Relaxed surfaces of Na6CoF8 (Fm-3m)

Miller indices refer to the conventional cell with roughly a = 9.4 Å. A slab's termination, or an adsorbate's site, needn't be the most stable one. Unless it was free, the lattice is the bulk crystal's, which may come from another functional.

A (100) slab (6 Co, 48 F and 36 Na atoms), relaxed in r2SCAN with the first 30 atoms held:
90
Lattice="6.4881 0 0 0 12.9425 0 0 0 26.5257" pbc="T T F"
F 3.244 3.23 11.992
F 3.244 9.701 11.992
Na 1.622 1.609 12.24
Na 4.866 1.609 12.24
F 0 3.224 12.242
Na 1.622 4.845 12.24
Na 4.866 4.845 12.24
F 3.244 6.466 12.238
Na 1.622 8.081 12.24
Na 4.866 8.081 12.24
F 0 9.695 12.242
Na 1.622 11.316 12.24
Na 4.866 11.316 12.24
F 3.244 12.937 12.238
F 0 6.46 12.489
F 0 12.931 12.489
Co 0 0 14.531
Na 3.244 0 14.531
F 1.448 1.44 14.534
F 5.04 1.44 14.534
Na 0 3.236 14.531
F 1.448 5.031 14.528
F 5.04 5.031 14.528
Co 0 6.471 14.531
Na 3.244 6.471 14.531
F 1.448 7.912 14.534
F 5.04 7.912 14.534
Na 0 9.707 14.531
F 1.448 11.502 14.528
F 5.04 11.502 14.528
F 0 6.446 7.363
F 0 12.917 7.363
Na 1.569 1.54 7.699
Na 4.919 1.54 7.699
F 0 3.211 7.695
Na 1.567 4.88 7.697
Na 4.921 4.88 7.697
F 3.244 6.442 7.697
Na 1.569 8.011 7.699
Na 4.919 8.011 7.699
F 0 9.682 7.695
Na 1.567 11.351 7.697
Na 4.921 11.351 7.697
F 3.244 12.914 7.697
F 3.244 3.205 7.849
F 3.244 9.677 7.849
Co 3.244 3.219 9.931
Co 3.244 9.69 9.931
F 1.801 1.782 9.952
F 4.687 1.782 9.952
Na 0 3.218 9.959
F 1.8 4.654 9.958
F 4.688 4.654 9.958
Na 3.244 6.453 9.958
F 1.801 8.253 9.952
F 4.687 8.253 9.952
Na 0 9.689 9.959
F 1.8 11.125 9.958
F 4.688 11.125 9.958
Na 3.244 12.925 9.958
F 0 0.011 16.576
F 0 6.482 16.576
F 3.244 0.002 16.844
Na 1.622 1.625 16.814
Na 4.866 1.625 16.814
F 0 3.249 16.842
Na 1.622 4.862 16.814
Na 4.866 4.862 16.814
F 3.244 6.473 16.844
Na 1.622 8.096 16.814
Na 4.866 8.096 16.814
F 0 9.72 16.842
Na 1.622 11.334 16.814
Na 4.866 11.334 16.814
F 3.244 3.234 16.959
F 3.244 9.705 16.959
Co 3.244 3.282 18.999
Co 3.244 9.753 18.999
F 1.85 1.873 19.091
F 4.638 1.873 19.091
F 1.844 4.66 19.116
F 4.644 4.66 19.116
F 1.85 8.344 19.091
F 4.638 8.344 19.091
F 1.844 11.131 19.116
F 4.644 11.131 19.116
Na 3.244 0.036 19.16
Na 0 3.254 19.16
Na 3.244 6.507 19.16
Na 0 9.725 19.16

A (111) slab (4 Co, 32 F and 24 Na atoms), relaxed in r2SCAN:
60
Lattice="6.4881 0 0 0 11.2376 0 0 0 25.3737" pbc="T T F"
Na 0.24 1.91 7.654
Na 4.725 4.866 7.683
Na 4.794 10.066 7.694
F 5.129 0.805 8.581
F 6.324 3.736 8.585
F 1.539 0.901 8.911
F 3.254 3.886 8.854
F 1.764 6.385 8.926
F 3.273 9.393 8.881
F 6.443 9.53 8.891
F 4.741 6.502 8.953
Na 1.627 8.391 9.907
Na 4.832 2.797 10.05
Na 0.027 5.619 10.05
Co 3.198 5.65 10.03
Co 0.072 11.201 9.994
Na 1.634 2.894 10.068
Na 3.225 11.214 10.085
Na 4.813 8.399 10.154
F 6.478 1.668 11.118
F 4.663 4.775 11.193
F 1.448 10.4 11.228
F 5.086 10.462 11.183
F 3.251 1.878 11.349
F 1.774 4.77 11.263
F 3.218 7.261 11.288
F 6.482 7.482 11.4
Na 1.609 0.933 12.675
Na 4.874 0.959 12.682
Na 3.242 3.746 12.687
Na 4.874 6.533 12.692
Na 1.609 6.558 12.698
Na 0.045 9.365 12.686
F 6.482 0.009 13.974
F 3.251 5.614 14.025
F 3.218 0.231 14.086
F 1.774 2.721 14.111
F 1.448 8.33 14.146
F 4.663 2.716 14.181
F 5.086 8.267 14.191
F 6.478 5.823 14.256
Na 4.813 10.33 15.219
Co 3.198 1.841 15.344
Na 0.027 1.873 15.324
Na 1.634 4.598 15.305
Na 4.832 4.694 15.323
Na 3.225 7.515 15.288
Co 0.073 7.528 15.379
Na 1.627 10.338 15.465
F 4.741 0.989 16.421
F 1.763 1.106 16.448
F 3.254 3.605 16.52
F 1.54 6.59 16.462
F 6.444 9.199 16.483
F 3.273 9.336 16.493
F 6.324 3.755 16.788
F 5.129 6.687 16.793
Na 4.724 2.625 17.691
Na 0.24 5.582 17.719
Na 4.794 8.664 17.679

A (210) slab (10 Co, 80 F and 60 Na atoms), relaxed in r2SCAN with the first 60 atoms held:
150
Lattice="11.1988 0 0 3.7589 16.7492 0 0 0 24.3802" pbc="T T F"
F 4.774 2.138 10.374
F 12.253 10.512 10.374
Co 0 0 10.595
Na 5.599 0 10.595
F 10.373 1.868 10.594
Na 3.739 4.187 10.595
F 8.305 6.506 10.597
Na 1.879 8.375 10.595
Co 7.479 8.375 10.595
F 6.653 10.243 10.594
Na 11.218 12.562 10.595
F 4.585 14.881 10.597
F 2.705 6.237 10.817
F 10.184 14.612 10.817
F 1.665 0.748 11.512
F 9.143 9.123 11.512
F 7.473 0.836 11.62
Na 0.94 2.931 11.621
Na 6.539 2.931 11.621
F 5.606 5.025 11.622
Na 4.679 7.118 11.621
Na 10.279 7.118 11.621
F 3.753 9.211 11.62
Na 2.819 11.305 11.621
Na 8.419 11.305 11.621
F 13.085 13.4 11.622
Na 6.559 15.493 11.621
Na 12.158 15.493 11.621
F 11.414 5.113 11.73
F 7.694 13.488 11.73
F 6.653 7.999 12.425
F 14.132 16.374 12.425
Na 9.339 1.674 12.647
F 2.705 3.993 12.648
Co 1.879 5.861 12.647
Na 7.479 5.861 12.647
F 12.253 7.729 12.645
Na 5.619 10.049 12.647
F 10.184 12.368 12.648
Na 3.759 14.236 12.647
Co 9.358 14.236 12.647
F 8.533 16.104 12.645
F 8.305 3.724 12.868
F 4.585 12.098 12.868
F 3.544 6.61 13.564
F 11.023 14.984 13.564
Na 0.94 0.417 13.672
Na 6.539 0.417 13.672
F 11.205 2.512 13.673
Na 4.679 4.605 13.672
Na 10.279 4.605 13.672
F 9.352 6.698 13.671
Na 2.819 8.792 13.672
Na 8.419 8.792 13.672
F 7.485 10.886 13.673
Na 6.559 12.979 13.672
Na 12.158 12.979 13.672
F 5.632 15.072 13.671
F 5.814 2.6 13.781
F 13.293 10.974 13.781
F 9.453 1.708 7.548
F 1.869 5.852 7.453
Na 12.429 7.886 7.544
F 5.733 10.083 7.548
F 9.348 14.227 7.453
Na 8.709 16.26 7.544
F 4.019 1.792 7.58
Na 8.555 3.84 7.581
Na 2.958 4.018 7.556
F 7.572 5.931 7.55
Na 6.578 7.972 7.57
F 11.498 10.166 7.58
Na 4.835 12.215 7.581
Na 10.437 12.393 7.556
F 3.852 14.306 7.55
Na 14.057 16.347 7.57
F 10.348 4.642 8.444
F 6.628 13.017 8.444
F 6.446 0.714 8.559
Co 5.591 2.468 8.579
Na 11.144 2.597 8.631
F 4.837 4.294 8.592
Na 9.36 6.601 8.631
F 2.726 9.088 8.559
Co 13.07 10.842 8.579
Na 7.424 10.971 8.631
F 12.316 12.669 8.592
Na 5.64 14.975 8.631
F 0.859 0.391 8.75
F 8.338 8.765 8.75
F 7.258 3.244 9.337
F 3.538 11.618 9.337
Na 8.424 1.247 9.49
Na 2.813 1.267 9.534
F 1.907 3.339 9.497
Na 12.147 5.447 9.457
Na 6.538 5.45 9.491
F 11.226 7.576 9.491
Na 4.704 9.622 9.49
Na 10.292 9.642 9.534
F 9.386 11.714 9.497
Na 8.427 13.822 9.457
Na 14.017 13.825 9.491
F 7.506 15.95 9.491
F 5.82 7.625 9.67
F 13.298 16 9.67
F 12.232 5.474 14.493
F 8.512 13.849 14.493
Co 7.467 3.345 14.748
Co 3.747 11.719 14.748
F 8.309 1.471 14.758
Na 1.878 3.382 14.762
F 6.652 5.228 14.755
Na 11.242 7.508 14.762
F 4.589 9.845 14.758
Na 9.357 11.756 14.762
F 14.131 13.603 14.755
Na 7.522 15.882 14.762
F 2.741 1.221 14.929
F 10.22 9.596 14.929
F 5.591 0.013 15.649
Na 4.698 2.095 15.64
F 9.153 4.097 15.565
F 3.756 4.157 15.65
F 13.07 8.387 15.649
Na 12.176 10.469 15.64
F 5.433 12.472 15.565
F 11.235 12.531 15.65
F 0.054 0.021 15.744
Na 10.242 2.141 15.713
Na 8.433 6.221 15.707
Na 2.787 6.259 15.741
F 7.533 8.396 15.744
Na 6.522 10.515 15.713
Na 4.713 14.596 15.707
Na 10.265 14.634 15.741
Co 1.672 0.741 16.519
F 6.572 2.939 16.537
Co 9.151 9.116 16.519
F 2.852 11.314 16.537
Na 7.42 0.641 16.683
Na 5.444 5.1 16.69
Na 3.7 9.016 16.683
Na 12.922 13.475 16.69
F 1.006 2.468 16.763
F 9.986 7.463 16.76
F 8.484 10.842 16.763
F 6.266 15.838 16.76
F 4.379 6.972 17.027
F 11.858 15.346 17.027

A (311) slab (4 Co, 32 F and 24 Na atoms, net moment 0.2 μB), relaxed in r2SCAN with the first 26 atoms held:
60
Lattice="6.4881 0 0 3.244 10.7186 0 0 0 27.1939" pbc="T T F"
F 1.448 1.301 11.485
F 5.04 1.301 11.485
F 3.244 6.825 11.558
F 6.488 6.713 11.782
Na 6.488 2.925 12.25
Na 4.866 8.284 12.25
Na 8.11 8.284 12.25
F 3.244 9.856 12.718
F 6.488 9.743 12.942
F 1.448 4.549 13.015
F 5.04 4.549 13.015
Na 1.622 0.491 13.633
Na 4.866 0.491 13.633
Na 3.244 5.85 13.633
Co 6.488 5.85 13.633
F 6.488 1.957 14.324
F 5.04 7.151 14.252
F 7.936 7.151 14.252
F 3.244 1.845 14.548
Na 1.622 3.416 15.016
Na 4.866 3.416 15.016
Na 6.488 8.775 15.016
F 6.488 4.988 15.485
F 3.244 4.875 15.709
F 5.04 10.399 15.781
F 7.936 10.399 15.781
F 3.244 8.985 7.618
Na 4.775 10.369 8.228
Na 8.202 10.369 8.228
F 3.244 0.951 8.771
F 6.488 1.058 8.983
Na 3.244 7.938 9.519
Na 1.679 2.525 9.597
Na 4.809 2.525 9.597
F 3.244 4.122 9.861
F 6.488 3.921 10.202
F 4.737 9.409 10.234
F 8.239 9.409 10.234
Co 6.488 0.02 10.898
Na 3.244 0.019 10.951
Na 1.644 5.261 10.967
Na 4.844 5.261 10.967
Na 6.488 1.085 16.424
Na 4.842 6.317 16.443
Na 8.134 6.317 16.443
Co 3.244 0.989 16.473
F 1.796 2.299 16.929
F 4.692 2.299 16.929
F 6.488 7.713 17.037
F 3.244 7.794 17.226
Na 3.244 3.788 17.882
Na 4.976 9.158 17.858
Na 8 9.158 17.858
F 6.488 10.704 18.139
F 1.886 5.48 18.519
F 4.602 5.48 18.519
Co 3.244 6.826 19.083
Na 6.488 6.581 19.258
F 4.721 7.897 19.649
F 8.255 7.897 19.649
